Relaxed structures from a DFT study of interstitial F at the coincidence interface of Al3Sc(111) with Ti-terminated TiN(111)

They can include metastable forms and reference structures, such as a clean host or a free molecule. Learned potentials proposed many of the starting structures, and made any amorphous part.

A periodic cell (Al54FN36Sc18Ti48), relaxed in r2SCAN with the first 36 atoms held:
157
Lattice="8.6688 5.0049 0 -8.6688 5.0049 0 0 0 23.9776" pbc="T T T"
N -1.446 0.846 19.349
N 1.444 0.838 19.344
N -2.883 3.336 19.349
N -0.008 3.336 19.349
N 2.896 3.336 19.349
N 5.771 3.336 19.349
N -1.446 5.843 19.344
N 4.334 5.843 19.344
N -4.335 5.851 19.349
N 1.444 5.851 19.349
N 0.007 8.341 19.349
N 2.882 8.341 19.349
Ti 0.006 0.008 20.512
Ti 1.444 2.498 20.512
Ti -5.787 5.013 20.512
Ti -2.884 5.012 20.512
Ti -0.008 5.012 20.512
Ti 2.896 5.012 20.512
Ti 5.772 5.012 20.512
Ti -1.446 7.503 20.512
Ti 4.334 7.503 20.512
Ti -1.446 2.506 20.576
Ti 4.334 2.506 20.576
Ti 1.444 7.511 20.576
Al 0.046 1.645 22.808
Al 2.842 1.645 22.808
Al -7.225 4.228 22.808
Al -1.446 4.228 22.808
Al 4.334 4.228 22.808
Al -2.844 6.65 22.808
Al -0.047 6.65 22.808
Al 5.732 6.65 22.808
Al 2.936 6.65 22.808
Sc -4.335 4.174 23
Sc 1.444 4.174 23
Sc 7.223 4.174 23
Al 0.018 0.017 1.287
Sc -1.448 2.508 1.273
Al 1.44 2.482 1.288
Sc 4.331 2.508 1.273
Al -5.799 5.022 1.292
Al -2.873 5.024 1.288
Al -0.021 5.02 1.291
Al 2.904 5.022 1.284
Al 5.758 5.021 1.286
Al -1.447 7.487 1.287
Sc 1.442 7.512 1.274
Al 4.33 7.49 1.284
Al -1.452 0.847 3.648
Sc 1.438 0.84 3.64
Al -2.896 3.346 3.646
Al 2.882 3.343 3.646
Al 5.768 3.343 3.649
Sc -1.45 5.848 3.64
Sc 4.324 5.849 3.623
Al -0.013 3.341 3.654
Al -4.341 5.855 3.654
Al 1.436 5.854 3.656
Al -0.002 8.347 3.65
Al 2.876 8.347 3.656
Al -2.892 1.69 5.975
Al -0.008 1.675 6.015
Al 2.888 1.681 6.004
Sc -4.343 4.186 6.021
Al -1.453 4.174 6.005
Sc 1.432 4.178 6.021
Al 4.318 4.168 5.975
Sc 7.224 4.176 6.006
Al -2.895 6.684 6.015
Al 0.002 6.687 6.013
Al 2.881 6.684 6.011
Al 1.438 9.174 6.013
Al 5.699 5.054 8.204
Sc -1.452 2.528 8.385
Al 1.44 2.529 8.372
Sc 4.313 2.504 8.386
Al -4.345 2.556 8.365
Al -5.779 5.006 8.361
Al -2.908 5.003 8.371
Al 0.004 5.012 8.361
Al 2.845 4.995 8.365
Al 8.612 5.013 8.405
Sc 1.428 7.523 8.417
Al -1.477 7.563 8.406
Sc 4.221 5.91 10.624
Sc -7.165 5.839 10.654
Sc -1.41 5.795 10.654
Al -1.204 1.034 10.874
Al -2.918 3.342 10.879
Al -5.745 3.382 10.868
Al 0.105 3.409 10.87
Al 2.876 3.366 10.879
Al -4.34 5.72 10.869
Al 1.427 5.795 10.867
Al -2.937 8.041 10.875
Al -0.036 8.367 10.888
F 5.997 4.885 10.97
Ti -1.438 2.53 13.143
Ti -4.352 7.495 13.143
Ti 1.46 7.503 13.108
Ti -0.003 0.003 13.175
Ti -4.325 2.512 13.164
Ti 1.443 2.509 13.168
Ti -5.771 5 13.175
Ti -2.893 5.01 13.168
Ti 0.012 5.007 13.175
Ti 2.89 4.999 13.164
Ti 5.783 5.007 13.157
Ti -1.445 7.515 13.175
N -2.883 1.668 14.341
N -0.007 1.676 14.341
N 2.887 1.669 14.345
N -4.331 4.174 14.34
N -1.443 4.178 14.345
N 1.447 4.172 14.34
N 4.341 4.171 14.341
N 7.22 4.177 14.338
N -2.897 6.681 14.341
N 0.011 6.682 14.335
N 2.888 6.678 14.332
N 1.446 9.168 14.334
Ti 1.445 0.838 15.563
Ti -5.777 3.342 15.564
Ti -2.893 3.343 15.57
Ti 0.006 3.341 15.572
Ti 2.885 3.341 15.57
Ti 5.784 3.343 15.567
Ti -4.332 5.837 15.571
Ti -1.445 5.842 15.562
Ti 1.445 5.841 15.564
Ti 4.333 5.843 15.561
Ti 7.224 5.837 15.566
Ti 0.001 8.345 15.566
N -0.001 0.002 16.843
N -4.335 2.506 16.842
N -1.444 2.506 16.844
N 1.445 2.506 16.845
N 4.334 2.506 16.844
N -5.779 5.006 16.844
N -2.889 5.008 16.845
N 0.002 5.01 16.844
N 2.889 5.009 16.842
N 5.778 5.009 16.845
N -1.444 7.512 16.843
N 1.445 7.511 16.841
Ti -2.892 1.671 18.119
Ti 0.002 1.671 18.12
Ti 2.886 1.671 18.12
Ti -7.225 4.176 18.119
Ti -4.335 4.175 18.123
Ti -1.445 4.178 18.12
Ti 1.445 4.175 18.123
Ti 4.334 4.177 18.119
Ti 7.222 4.176 18.122
Ti -2.888 6.676 18.12
Ti -0.002 6.677 18.119
Ti 2.891 6.677 18.118

A slab (Al54FN36Sc18Ti48, net moment 6.4 μB), relaxed in r2SCAN with the first 36 atoms held:
157
Lattice="8.6688 5.0049 0 -8.6688 5.0049 0 0 0 34.71" pbc="T T F"
N -1.446 0.846 12.681
N 1.444 0.838 12.676
N -2.883 3.336 12.681
N -0.008 3.336 12.681
N 2.896 3.336 12.681
N 5.771 3.336 12.681
N -1.446 5.843 12.676
N 4.333 5.843 12.676
N -4.336 5.851 12.681
N 1.444 5.851 12.681
N 0.006 8.341 12.681
N 2.881 8.341 12.681
Ti 0.006 0.007 13.844
Ti 1.444 2.498 13.844
Ti -5.787 5.012 13.844
Ti -2.884 5.012 13.844
Ti -0.008 5.012 13.844
Ti 2.895 5.012 13.844
Ti 5.772 5.012 13.844
Ti -1.446 7.503 13.844
Ti 4.333 7.503 13.844
Ti -1.446 2.506 13.908
Ti 4.334 2.506 13.908
Ti 1.444 7.511 13.908
Al 0.046 1.645 16.14
Al 2.842 1.645 16.14
Al -7.225 4.228 16.14
Al -1.446 4.228 16.14
Al 4.334 4.228 16.14
Al -2.844 6.65 16.14
Al -0.048 6.65 16.14
Al 5.732 6.65 16.14
Al 2.935 6.65 16.14
Sc -4.336 4.174 16.332
Sc 1.444 4.174 16.332
Sc 7.223 4.174 16.332
F 1.444 0.837 5.198
Ti -4.343 2.511 6.504
Ti -1.466 2.517 6.511
Ti 1.444 2.512 6.486
Ti 4.355 2.517 6.511
Ti -5.773 5.003 6.486
Ti -2.9 5.011 6.504
Ti 0.001 4.997 6.504
Ti 2.888 4.997 6.504
Ti 5.788 5.011 6.504
Ti 8.662 5.004 6.486
Ti -1.437 7.516 6.504
Ti 1.445 7.485 6.511
N -0.001 1.671 7.645
N 2.889 1.671 7.645
N -7.225 4.174 7.645
N -2.895 1.672 7.67
N -4.328 4.169 7.666
N -1.448 4.178 7.669
N 1.444 4.182 7.666
N 4.337 4.177 7.67
N 7.216 4.169 7.666
N -2.886 6.677 7.67
N -0.002 6.672 7.67
N 2.89 6.672 7.67
Ti -1.442 0.835 8.892
Ti 1.444 0.837 8.88
Ti -5.78 3.344 8.892
Ti -2.895 3.342 8.898
Ti 0.003 3.338 8.892
Ti 2.885 3.338 8.892
Ti 5.783 3.342 8.897
Ti -4.339 5.84 8.892
Ti -1.446 5.842 8.893
Ti 1.444 5.837 8.898
Ti 4.334 5.842 8.893
Ti -0.001 8.349 8.892
N 0 0.004 10.171
N -4.337 2.508 10.174
N -1.446 2.506 10.176
N 1.444 2.504 10.171
N 4.334 2.506 10.176
N -5.781 5.009 10.171
N -2.893 5.009 10.174
N 0 5.006 10.174
N 2.888 5.006 10.174
N 5.781 5.009 10.174
N -1.444 7.513 10.174
N 1.444 7.511 10.176
Ti 2.887 1.671 11.45
Ti -7.225 4.176 11.45
Ti -2.891 1.671 11.452
Ti 0 1.671 11.45
Ti -4.336 4.175 11.453
Ti -1.445 4.176 11.452
Ti 1.444 4.174 11.453
Ti 4.333 4.176 11.452
Ti 7.223 4.175 11.453
Ti -2.891 6.676 11.452
Ti -0.002 6.677 11.452
Ti 2.889 6.677 11.452
Al 0.016 0.017 18.61
Sc -1.446 2.507 18.591
Al 1.443 2.484 18.608
Sc 4.333 2.507 18.591
Al -5.798 5.021 18.611
Al -2.874 5.022 18.61
Al -0.019 5.021 18.611
Al 2.906 5.022 18.61
Al 5.761 5.021 18.611
Al -1.447 7.489 18.608
Sc 1.443 7.511 18.591
Al 4.332 7.489 18.608
Al -1.448 0.847 20.984
Sc 1.441 0.842 20.964
Al -5.787 3.342 20.985
Al -2.89 3.343 20.985
Al -0.007 3.342 20.985
Al 2.889 3.343 20.985
Al 5.772 3.342 20.985
Sc -1.448 5.847 20.964
Sc 4.331 5.847 20.964
Al -4.337 5.852 20.984
Al 1.442 5.852 20.985
Al 0 8.348 20.985
Al -2.894 1.679 23.346
Al -0.004 1.679 23.347
Al 2.885 1.679 23.346
Al -7.229 4.181 23.348
Al -1.45 4.181 23.348
Al 4.329 4.182 23.348
Al -2.894 6.684 23.347
Al -0.004 6.684 23.346
Al 2.885 6.684 23.347
Sc -4.34 4.183 23.356
Sc 1.44 4.183 23.356
Sc 7.219 4.183 23.356
Al -4.342 2.549 25.749
Sc -1.452 2.517 25.686
Al 1.438 2.549 25.749
Sc 4.326 2.517 25.686
Sc 1.437 7.522 25.686
Al -1.452 7.554 25.749
Al -5.762 5.005 25.751
Al -2.922 5.004 25.752
Al 0.017 5.005 25.751
Al 2.857 5.004 25.752
Al 5.796 5.005 25.751
Al 8.636 5.004 25.752
Sc 1.435 0.854 28.037
Sc -1.454 5.859 28.036
Sc 4.325 5.859 28.035
Al -5.762 3.371 28.204
Al -2.925 3.371 28.2
Al 0.017 3.371 28.204
Al 2.854 3.371 28.2
Al 5.796 3.371 28.204
Al -4.343 5.829 28.204
Al 1.436 5.829 28.204
Al 7.215 5.829 28.204
Al -0.036 8.376 28.199

A slab (Al54FN36Sc18Ti48, net moment 6.5 μB), relaxed in r2SCAN with the first 36 atoms held:
157
Lattice="8.6688 5.0049 0 -8.6688 5.0049 0 0 0 34.71" pbc="T T F"
N -1.446 0.846 12.681
N 1.444 0.838 12.676
N -2.883 3.336 12.681
N -0.008 3.336 12.681
N 2.896 3.336 12.681
N 5.771 3.336 12.681
N -1.446 5.843 12.676
N 4.333 5.843 12.676
N -4.336 5.851 12.681
N 1.444 5.851 12.681
N 0.006 8.341 12.681
N 2.881 8.341 12.681
Ti 0.006 0.007 13.844
Ti 1.444 2.498 13.844
Ti -5.787 5.012 13.844
Ti -2.884 5.012 13.844
Ti -0.008 5.012 13.844
Ti 2.895 5.012 13.844
Ti 5.772 5.012 13.844
Ti -1.446 7.503 13.844
Ti 4.333 7.503 13.844
Ti -1.446 2.506 13.908
Ti 4.334 2.506 13.908
Ti 1.444 7.511 13.908
Al 0.046 1.645 16.14
Al 2.842 1.645 16.14
Al -7.225 4.228 16.14
Al -1.446 4.228 16.14
Al 4.334 4.228 16.14
Al -2.844 6.65 16.14
Al -0.048 6.65 16.14
Al 5.732 6.65 16.14
Al 2.935 6.65 16.14
Sc -4.336 4.174 16.332
Sc 1.444 4.174 16.332
Sc 7.223 4.174 16.332
F 7.224 4.173 5.142
Ti -1.445 2.518 6.513
Ti 1.432 2.493 6.503
Ti 4.322 2.498 6.513
Ti -5.796 5.002 6.503
Ti -2.886 5.024 6.503
Ti -0.004 5.024 6.503
Ti 2.905 5.002 6.503
Ti 5.802 4.994 6.47
Ti 8.645 4.994 6.471
Ti -1.445 7.536 6.471
Ti 1.456 7.503 6.512
Ti 4.346 7.498 6.503
N -2.887 1.667 7.661
N -0.004 1.667 7.661
N 2.884 1.669 7.663
N -4.335 4.174 7.65
N -1.446 4.179 7.664
N 1.444 4.174 7.651
N 4.339 4.173 7.661
N 7.223 4.174 7.707
N -2.889 6.682 7.661
N -0.003 6.682 7.661
N 2.894 6.674 7.663
N 1.439 9.178 7.661
Ti -1.446 0.848 8.898
Ti 1.441 0.836 8.888
Ti -5.774 3.338 8.893
Ti -2.892 3.346 8.893
Ti 0.001 3.346 8.893
Ti 2.883 3.338 8.893
Ti 5.769 3.334 8.898
Ti -4.34 5.838 8.893
Ti -1.446 5.846 8.888
Ti 1.448 5.838 8.893
Ti 4.337 5.84 8.888
Ti 0.009 8.339 8.899
N -0.003 0.003 10.172
N -4.334 2.507 10.172
N -1.446 2.507 10.174
N 1.443 2.506 10.172
N 4.332 2.505 10.174
N -5.78 5.007 10.172
N -2.892 5.009 10.172
N 0 5.009 10.172
N 2.889 5.007 10.172
N 5.78 5.007 10.172
N -1.446 7.513 10.172
N 1.445 7.51 10.174
Ti -2.893 1.671 11.452
Ti 0.001 1.671 11.452
Ti 2.889 1.672 11.451
Ti -7.225 4.178 11.452
Ti -4.336 4.175 11.454
Ti -1.446 4.175 11.451
Ti 1.444 4.175 11.454
Ti 4.333 4.178 11.452
Ti 7.223 4.175 11.452
Ti -2.889 6.675 11.452
Ti -0.003 6.675 11.452
Ti 2.888 6.677 11.451
Al 0.016 0.017 18.61
Sc -1.446 2.507 18.591
Al 1.443 2.484 18.608
Sc 4.333 2.507 18.591
Al -5.798 5.021 18.611
Al -2.874 5.022 18.61
Al -0.019 5.021 18.611
Al 2.906 5.022 18.61
Al 5.761 5.021 18.611
Al -1.447 7.489 18.608
Sc 1.443 7.512 18.591
Al 4.332 7.489 18.608
Al -1.448 0.847 20.984
Sc 1.441 0.842 20.965
Al -5.787 3.342 20.985
Al -2.89 3.343 20.985
Al -0.007 3.342 20.985
Al 2.889 3.343 20.985
Al 5.772 3.342 20.985
Sc -1.448 5.847 20.964
Sc 4.331 5.847 20.964
Al -4.337 5.852 20.984
Al 1.442 5.852 20.984
Al 0 8.348 20.985
Al -2.894 1.679 23.346
Al -0.004 1.679 23.347
Al 2.885 1.679 23.346
Al -7.229 4.182 23.348
Al -1.45 4.182 23.348
Al 4.329 4.182 23.348
Al -2.894 6.684 23.347
Al -0.004 6.684 23.346
Al 2.885 6.684 23.347
Sc -4.34 4.183 23.356
Sc 1.44 4.183 23.356
Sc 7.219 4.183 23.356
Al -4.342 2.549 25.749
Sc -1.452 2.518 25.685
Al 1.438 2.549 25.75
Sc 4.326 2.517 25.686
Sc 1.437 7.523 25.686
Al -1.452 7.554 25.749
Al -5.762 5.005 25.751
Al -2.922 5.004 25.752
Al 0.017 5.005 25.751
Al 2.857 5.004 25.752
Al 5.796 5.005 25.751
Al 8.636 5.004 25.752
Sc 1.435 0.854 28.037
Sc -1.454 5.859 28.036
Sc 4.325 5.859 28.035
Al -5.762 3.371 28.204
Al -2.926 3.371 28.2
Al 0.017 3.371 28.204
Al 2.854 3.371 28.2
Al 5.796 3.371 28.204
Al -4.343 5.83 28.204
Al 1.436 5.829 28.204
Al 7.215 5.83 28.204
Al -0.036 8.376 28.199

A slab (Al54FN36Sc18Ti48, net moment 7.5 μB), relaxed in r2SCAN with the first 36 atoms held:
157
Lattice="8.6688 5.0049 0 -8.6688 5.0049 0 0 0 34.71" pbc="T T F"
N -1.446 0.846 12.681
N 1.444 0.838 12.676
N -2.883 3.336 12.681
N -0.008 3.336 12.681
N 2.896 3.336 12.681
N 5.771 3.336 12.681
N -1.446 5.843 12.676
N 4.333 5.843 12.676
N -4.336 5.851 12.681
N 1.444 5.851 12.681
N 0.006 8.341 12.681
N 2.881 8.341 12.681
Ti 0.006 0.007 13.844
Ti 1.444 2.498 13.844
Ti -5.787 5.012 13.844
Ti -2.884 5.012 13.844
Ti -0.008 5.012 13.844
Ti 2.895 5.012 13.844
Ti 5.772 5.012 13.844
Ti -1.446 7.503 13.844
Ti 4.333 7.503 13.844
Ti -1.446 2.506 13.908
Ti 4.334 2.506 13.908
Ti 1.444 7.511 13.908
Al 0.046 1.645 16.14
Al 2.842 1.645 16.14
Al -7.225 4.228 16.14
Al -1.446 4.228 16.14
Al 4.334 4.228 16.14
Al -2.844 6.65 16.14
Al -0.048 6.65 16.14
Al 5.732 6.65 16.14
Al 2.935 6.65 16.14
Sc -4.336 4.174 16.332
Sc 1.444 4.174 16.332
Sc 7.223 4.174 16.332
Ti 0 0.002 6.499
Ti -4.335 2.505 6.499
Ti -1.445 2.505 6.501
Ti 1.445 2.505 6.499
Ti 4.334 2.505 6.501
Ti -5.78 5.007 6.499
Ti -2.89 5.007 6.499
Ti 0 5.007 6.499
Ti 2.889 5.007 6.499
Ti 5.779 5.007 6.499
Ti -1.445 7.51 6.499
Ti 1.445 7.51 6.501
N -2.89 1.672 7.662
N -0.001 1.671 7.663
N 2.889 1.672 7.662
N -7.225 4.174 7.662
N -4.335 4.174 7.662
N -1.446 4.174 7.662
N 1.444 4.174 7.662
N 4.334 4.174 7.662
N 7.223 4.174 7.662
N -2.89 6.676 7.663
N -0.001 6.677 7.662
N 2.889 6.676 7.663
Ti -1.446 0.837 8.893
Ti 1.444 0.837 8.891
Ti -5.78 3.34 8.893
Ti -2.891 3.34 8.893
Ti 0 3.34 8.893
Ti 2.888 3.34 8.893
Ti 5.779 3.34 8.893
Ti -4.335 5.842 8.893
Ti -1.446 5.842 8.891
Ti 1.444 5.842 8.893
Ti 4.334 5.842 8.891
Ti -0.001 8.345 8.893
N -0.002 0.003 10.173
N -4.335 2.507 10.173
N -1.446 2.506 10.175
N 1.444 2.507 10.173
N 4.334 2.506 10.175
N -5.779 5.008 10.173
N -2.891 5.008 10.173
N 0 5.008 10.173
N 2.888 5.008 10.173
N 5.779 5.008 10.173
N -1.446 7.512 10.173
N 1.444 7.511 10.175
Ti -2.892 1.671 11.452
Ti 0 1.671 11.452
Ti 2.887 1.671 11.451
Ti -7.225 4.176 11.452
Ti -4.336 4.175 11.453
Ti -1.446 4.176 11.452
Ti 1.444 4.175 11.453
Ti 4.333 4.176 11.452
Ti 7.223 4.175 11.453
Ti -2.889 6.676 11.451
Ti -0.002 6.676 11.452
Ti 2.89 6.676 11.451
Al 0.016 0.015 18.612
Sc -1.445 2.506 18.588
Al 1.444 2.482 18.608
Sc 4.333 2.506 18.595
Al -5.798 5.019 18.61
Al -2.872 5.021 18.608
Al -0.018 5.019 18.611
Al 2.906 5.02 18.61
Al 5.762 5.019 18.611
Al -1.446 7.488 18.608
Sc 1.443 7.511 18.591
Al 4.333 7.487 18.605
Al -1.447 0.845 20.984
Sc 1.446 0.839 20.969
Al -2.89 3.34 20.974
Al -0.002 3.341 20.981
Al 2.889 3.341 20.988
Al 5.773 3.342 20.987
Sc -1.448 5.848 20.964
Sc 4.331 5.844 20.961
Al -4.338 5.852 20.985
Al 1.443 5.85 20.988
Al -0.002 8.346 20.986
Al 2.883 8.344 20.98
Al -2.9 1.673 23.328
Al 0.002 1.669 23.343
Sc -4.344 4.178 23.342
Al -1.45 4.174 23.323
Al 4.329 4.173 23.345
Al -0.003 6.686 23.344
Al 2.885 6.679 23.346
Al 2.884 1.674 23.361
Sc 1.437 4.168 23.368
Sc 7.223 4.183 23.362
Al -2.899 6.683 23.351
Al 1.44 9.177 23.353
Sc -1.467 2.504 25.632
Sc 4.317 2.515 25.722
Al -4.34 2.571 25.741
Al -2.9 5.001 25.694
Al -0.006 5.007 25.722
Al 2.877 5.027 25.712
Al 5.794 5.005 25.743
Sc 1.435 7.506 25.698
Al -1.448 7.566 25.748
Al -0.016 0.009 25.783
Al 1.428 2.561 25.812
Al -5.786 5.001 25.76
Al -4.223 5.682 28.019
Sc -1.447 5.877 28.012
Sc 4.334 5.875 28.011
Al -0.112 3.412 28.085
Al -1.444 0.838 28.198
Sc 1.474 0.909 28.167
Al -2.896 3.337 28.198
Al -5.77 3.364 28.207
Al 5.789 3.391 28.181
Al 2.901 3.487 28.226
Al 1.444 5.812 28.193
Al -0.026 8.382 28.228
F 2.463 2.248 29.474

A slab (Al54FN36Sc18Ti48, net moment 7.5 μB), relaxed in r2SCAN with the first 36 atoms held:
157
Lattice="8.6688 5.0049 0 -8.6688 5.0049 0 0 0 34.71" pbc="T T F"
N -1.446 0.846 12.681
N 1.444 0.838 12.676
N -2.883 3.336 12.681
N -0.008 3.336 12.681
N 2.896 3.336 12.681
N 5.771 3.336 12.681
N -1.446 5.843 12.676
N 4.333 5.843 12.676
N -4.336 5.851 12.681
N 1.444 5.851 12.681
N 0.006 8.341 12.681
N 2.881 8.341 12.681
Ti 0.006 0.007 13.844
Ti 1.444 2.498 13.844
Ti -5.787 5.012 13.844
Ti -2.884 5.012 13.844
Ti -0.008 5.012 13.844
Ti 2.895 5.012 13.844
Ti 5.772 5.012 13.844
Ti -1.446 7.503 13.844
Ti 4.333 7.503 13.844
Ti -1.446 2.506 13.908
Ti 4.334 2.506 13.908
Ti 1.444 7.511 13.908
Al 0.046 1.645 16.14
Al 2.842 1.645 16.14
Al -7.225 4.228 16.14
Al -1.446 4.228 16.14
Al 4.334 4.228 16.14
Al -2.844 6.65 16.14
Al -0.048 6.65 16.14
Al 5.732 6.65 16.14
Al 2.935 6.65 16.14
Sc -4.336 4.174 16.332
Sc 1.444 4.174 16.332
Sc 7.223 4.174 16.332
Ti 0 0.002 6.499
Ti -4.335 2.505 6.499
Ti -1.445 2.505 6.501
Ti 1.445 2.505 6.499
Ti 4.334 2.505 6.501
Ti -5.78 5.007 6.499
Ti -2.89 5.007 6.499
Ti 0 5.007 6.499
Ti 2.889 5.007 6.499
Ti 5.779 5.007 6.499
Ti -1.445 7.51 6.499
Ti 1.445 7.51 6.501
N -2.89 1.672 7.663
N -0.001 1.672 7.663
N 2.889 1.672 7.663
N -7.225 4.174 7.663
N -4.335 4.174 7.662
N -1.446 4.174 7.663
N 1.444 4.174 7.662
N 4.334 4.174 7.663
N 7.223 4.174 7.662
N -2.89 6.676 7.663
N -0.001 6.677 7.663
N 2.889 6.676 7.663
Ti -1.446 0.837 8.893
Ti 1.444 0.837 8.891
Ti -5.78 3.34 8.893
Ti -2.891 3.34 8.894
Ti 0 3.34 8.893
Ti 2.888 3.34 8.893
Ti 5.779 3.34 8.893
Ti -4.335 5.842 8.893
Ti -1.445 5.842 8.891
Ti 1.444 5.842 8.893
Ti 4.334 5.842 8.891
Ti -0.001 8.345 8.894
N -0.002 0.003 10.173
N -4.335 2.507 10.173
N -1.446 2.506 10.175
N 1.444 2.507 10.173
N 4.334 2.506 10.175
N -5.779 5.008 10.173
N -2.891 5.008 10.173
N 0 5.008 10.173
N 2.888 5.008 10.173
N 5.779 5.008 10.173
N -1.446 7.512 10.173
N 1.444 7.511 10.175
Ti -2.892 1.671 11.452
Ti 0 1.671 11.452
Ti 2.887 1.671 11.452
Ti -7.225 4.176 11.452
Ti -4.336 4.175 11.453
Ti -1.446 4.176 11.452
Ti 1.444 4.175 11.453
Ti 4.333 4.176 11.452
Ti 7.223 4.175 11.453
Ti -2.889 6.676 11.451
Ti -0.002 6.676 11.452
Ti 2.89 6.676 11.451
Al 0.014 0.015 18.612
Sc -1.446 2.507 18.59
Al 1.442 2.483 18.607
Sc 4.333 2.507 18.594
Al -5.799 5.021 18.61
Al -2.873 5.021 18.609
Al -0.019 5.021 18.609
Al 2.906 5.022 18.609
Al 5.761 5.021 18.611
Al -1.446 7.489 18.608
Sc 1.444 7.512 18.589
Al 4.333 7.489 18.608
Al -1.447 0.847 20.985
Sc 1.444 0.844 20.966
Al -5.785 3.343 20.982
Al -2.889 3.343 20.984
Al -0.005 3.342 20.982
Al 2.89 3.342 20.986
Al 5.775 3.343 20.983
Sc -1.447 5.847 20.964
Sc 4.333 5.847 20.964
Al -4.337 5.852 20.986
Al 1.443 5.852 20.983
Al 0 8.347 20.985
Al -2.895 1.681 23.341
Al -0.008 1.678 23.343
Al -7.232 4.178 23.343
Al -1.45 4.179 23.341
Al 4.329 4.18 23.34
Al -2.895 6.684 23.34
Al -0.002 6.682 23.339
Al 2.882 6.685 23.338
Al 2.88 1.676 23.355
Sc -4.347 4.186 23.361
Sc 1.439 4.173 23.361
Sc 7.222 4.184 23.362
Sc -1.464 2.516 25.677
Sc 4.334 2.52 25.691
Al -4.349 2.555 25.748
Al -2.895 5.009 25.705
Al 2.873 5.023 25.705
Al 5.801 5.01 25.745
Sc 1.433 7.512 25.675
Al -1.444 7.551 25.742
Al 1.432 2.542 25.785
Al -5.768 5.002 25.79
Al 0.022 4.994 25.753
Al 8.644 5.006 25.764
Sc 4.318 5.848 28.013
Sc -1.464 5.857 28.015
Sc 1.426 0.848 28.101
Al 5.806 3.374 28.143
Al 2.83 3.459 28.133
Al -4.274 5.769 28.136
Al -2.932 3.356 28.227
Al -0.032 3.372 28.186
Al 1.419 5.833 28.227
Al 7.2 5.827 28.22
Al 2.887 8.328 28.183
Al -0.045 8.361 28.215
F 3.033 1.761 29.227
